Relaxed crystal structures

CsSbSe2 (P-1), relaxed in r2SCAN+rVV10:
{"group": "P-1", "cell": {"a": 6.843, "b": 7.025, "c": 12.868, "alpha": 103.5, "beta": 98.78, "gamma": 104.61}, "sites": [["Cs", "2i", 0.1729, 0.4438, 0.3524], ["Cs", "2i", 0.2115, 0.8773, 0.071], ["Sb", "2i", 0.2817, 0.9839, 0.5822], ["Sb", "2i", 0.2974, 0.4007, 0.8477], ["Se", "2i", 0.254, 0.0158, 0.811], ["Se", "2i", 0.2819, 0.3613, 0.627], ["Se", "2i", 0.3158, 0.4169, 0.0917], ["Se", "2i", 0.3336, 0.9895, 0.3678]]}

LiSbSe2 (C2/c), relaxed in r2SCAN+rVV10:
{"group": "C2/c", "cell": {"a": 8.047, "b": 8.16, "c": 7.007, "beta": 125.05}, "sites": [["Li", "4e", 0, 0.1252, 0.25], ["Sb", "4e", 0, 0.6033, 0.25], ["Se", "8f", 0.2458, 0.3898, 0.2525]]}
